Relaxed surfaces of YScSe3 (Fddd)

Miller indices refer to the conventional cell with roughly a = 7.9 Å, b = 11.2 Å, c = 23.7 Å. A slab's termination, or an adsorbate's site, needn't be the most stable one. Unless it was free, the lattice is the bulk crystal's, which may come from another functional.

A (010) slab (8 Sc, 24 Se and 8 Y atoms), relaxed in r2SCAN+rVV10:
40
Lattice="7.7805 0 0 -3.8902 12.0666 0 0 0 23.6896" pbc="T T F"
Se 1.041 7.239 7.381
Se 0.904 10.861 7.381
Se 4.778 7.24 7.626
Se -2.833 10.86 7.626
Y 3.011 0.98 7.724
Se 1.01 2.969 7.673
Se 4.825 3.064 7.673
Y 2.825 5.054 7.724
Sc -0.853 8.997 7.937
Sc 2.798 9.103 7.937
Sc 0.956 3.009 10.306
Sc 4.88 3.024 10.306
Se 6.827 1.116 10.408
Se -0.991 4.917 10.408
Se 2.918 1.113 10.469
Se 2.917 4.92 10.469
Y 4.848 7.016 10.462
Se -0.93 9.034 10.541
Se 2.875 9.066 10.541
Y -2.903 11.084 10.462
Se 1.015 3.001 13.148
Se 4.82 3.033 13.148
Y 6.793 0.983 13.228
Y -0.957 5.051 13.228
Se 0.973 7.146 13.22
Se 0.972 10.954 13.22
Se 4.882 7.149 13.281
Se -2.936 10.951 13.281
Sc -0.989 9.042 13.383
Sc 2.934 9.058 13.383
Sc 1.092 2.964 15.752
Sc 4.743 3.07 15.752
Y 1.066 7.013 15.966
Se -0.935 9.003 16.017
Se 2.88 9.097 16.017
Y 0.879 11.087 15.966
Se 6.723 1.207 16.064
Se -0.888 4.826 16.064
Se 2.986 1.206 16.309
Se 2.849 4.828 16.309

A (103) slab (16 Sc, 48 Se and 16 Y atoms), relaxed in r2SCAN+rVV10:
80
Lattice="11.0458 0 0 0 16.7872 0 0 0 23.912" pbc="T T F"
Se 6.877 6.881 7.329
Se 9.692 15.274 7.329
Se 4.152 4.228 7.499
Se 1.371 12.622 7.499
Se 9.647 4.106 7.654
Se 1.398 6.775 7.698
Se 6.921 12.499 7.654
Se 4.125 15.169 7.698
Se 1.335 1.464 7.827
Se 4.188 9.857 7.827
Y 9.514 1.264 7.893
Se 6.782 1.625 7.87
Sc 1.538 4.207 7.934
Sc 6.795 4.266 7.949
Y 4.166 6.968 7.866
Y 7.055 9.657 7.893
Se 9.786 10.018 7.87
Sc 3.985 12.601 7.934
Sc 9.774 12.66 7.949
Y 1.357 15.361 7.866
Sc 6.822 1.504 10.508
Se 1.434 4.203 10.525
Y 9.646 4.336 10.477
Y 1.387 7.11 10.494
Sc 9.747 9.898 10.508
Se 4.088 12.597 10.525
Y 6.923 12.73 10.477
Y 4.136 15.503 10.494
Sc 1.36 1.496 10.553
Se 4.085 1.538 10.56
Se 9.633 1.495 10.62
Se 6.825 4.241 10.557
Se 4.23 7.207 10.642
Se 1.438 9.931 10.56
Sc 4.163 9.889 10.553
Se 6.936 9.889 10.62
Se 9.744 12.634 10.557
Se 1.293 15.601 10.642
Se 9.634 7.177 10.671
Se 6.935 15.57 10.671
Se 6.935 1.497 13.241
Se 9.634 9.89 13.241
Se 1.293 1.466 13.27
Se 6.936 7.179 13.292
Se 4.23 9.86 13.27
Se 9.633 15.572 13.292
Y 4.136 1.564 13.418
Y 6.923 4.338 13.435
Se 9.744 4.433 13.355
Se 4.088 4.47 13.387
Se 1.438 7.136 13.352
Sc 4.163 7.178 13.359
Sc 9.747 7.169 13.404
Y 1.387 9.958 13.418
Y 9.646 12.731 13.435
Se 6.825 12.826 13.355
Se 1.434 12.864 13.387
Se 4.085 15.529 13.352
Sc 1.36 15.571 13.359
Sc 6.822 15.563 13.404
Y 1.357 1.706 16.046
Sc 9.774 4.407 15.963
Sc 3.985 4.466 15.978
Se 9.786 7.049 16.042
Y 7.055 7.41 16.019
Y 4.166 10.099 16.046
Sc 6.795 12.801 15.963
Sc 1.538 12.86 15.978
Se 6.782 15.443 16.042
Y 9.514 15.803 16.019
Se 4.188 7.21 16.085
Se 1.335 15.604 16.085
Se 4.125 1.898 16.214
Se 1.398 10.292 16.214
Se 6.921 4.568 16.258
Se 9.647 12.961 16.258
Se 1.371 4.445 16.413
Se 4.152 12.839 16.413
Se 9.692 1.793 16.583
Se 6.877 10.187 16.583

A (001) slab (4 Sc, 12 Se and 4 Y atoms), relaxed in r2SCAN+rVV10:
20
Lattice="6.7555 0 0 -2.2749 6.3609 0 0 0 25.3718" pbc="T T F"
Se 3.907 3.205 7.748
Se -0.564 6.337 7.748
Y 1.672 4.771 7.885
Sc 2.809 1.59 9.598
Sc -1.706 4.771 9.6
Se 5.109 0.036 9.701
Se 0.509 3.145 9.701
Se 1.66 0.043 11.533
Se 3.958 3.138 11.533
Y 1.672 4.771 11.77
Y 2.809 1.59 13.602
Se 0.523 3.223 13.839
Se 2.82 6.318 13.839
Se 3.972 3.216 15.67
Se -0.629 6.325 15.67
Sc -0.569 1.59 15.772
Sc 1.672 4.771 15.774
Y 2.809 1.59 17.487
Se 5.045 0.024 17.624
Se 0.573 3.156 17.624

A (102) slab (16 Sc, 48 Se and 16 Y atoms), relaxed in r2SCAN+rVV10:
80
Lattice="11.0458 0 0 5.5229 14.3576 0 0 0 28.4264" pbc="T T F"
Se 7.185 3.778 7.521
Sc 9.586 3.605 8.018
Se 4.243 1.127 8.251
Se 9.828 1.171 8.328
Y 6.986 0.975 8.376
Se 12.435 12.532 8.366
Se 6.927 12.545 8.761
Y 9.704 12.759 8.906
Se 9.681 9.972 9.041
Se 4.133 9.98 9.276
Sc 7.072 10.091 9.513
Sc 12.321 10.126 9.486
Se 6.861 7.399 9.917
Se 12.309 7.506 9.9
Y 3.999 7.262 10.026
Se 4.096 4.47 10.147
Y 6.817 4.577 10.293
Se 9.734 4.448 10.369
Sc 4.128 1.888 10.778
Se 1.382 1.833 10.874
Sc 9.684 1.735 10.992
Se 6.912 1.82 10.991
Y 6.917 13.417 11.434
Se 15.135 13.506 11.588
Se 9.736 13.583 11.555
Se 12.34 10.603 12.035
Y 4.128 10.696 12.044
Se 6.962 10.58 12.059
Se 9.594 7.929 12.532
Sc 12.33 7.911 12.527
Sc 6.857 7.915 12.607
Se 4.097 7.94 12.676
Se 6.811 5.303 13.135
Y 9.614 5.162 13.167
Se 12.418 5.295 13.23
Se 4.201 2.336 13.599
Se 9.625 2.342 13.58
Y 1.407 2.457 13.613
Sc 15.205 14.031 14.248
Se 6.922 14.051 14.207
Sc 9.682 14.084 14.179
Se 12.445 14.065 14.219
Y 12.453 11.301 14.813
Se 9.625 11.416 14.846
Se 15.247 11.422 14.827
Se 12.418 8.463 15.197
Se 6.811 8.456 15.292
Y 9.614 8.596 15.259
Se 4.097 5.819 15.751
Sc 6.857 5.844 15.819
Se 9.594 5.83 15.894
Sc 12.33 5.848 15.899
Y 4.128 3.062 16.383
Se 1.295 3.156 16.391
Se 6.962 3.178 16.368
Se 4.089 0.252 16.839
Se 9.736 0.175 16.871
Y 6.917 0.342 16.992
Se 6.912 11.939 17.435
Sc 9.684 12.023 17.435
Se 12.428 11.925 17.552
Sc 15.174 11.87 17.648
Y 6.817 9.181 18.133
Se 9.734 9.31 18.057
Se 4.096 9.289 18.28
Y 3.999 6.496 18.4
Se 12.309 6.253 18.526
Se 6.861 6.359 18.509
Sc 12.321 3.632 18.94
Sc 7.072 3.668 18.913
Se 4.133 3.778 19.15
Se 9.681 3.786 19.385
Y 9.704 0.999 19.52
Se 6.927 1.213 19.666
Se 1.389 1.226 20.06
Se 9.828 12.587 20.098
Y 6.986 12.783 20.051
Se 15.289 12.631 20.176
Sc 9.586 10.153 20.408
Se 7.185 9.98 20.906
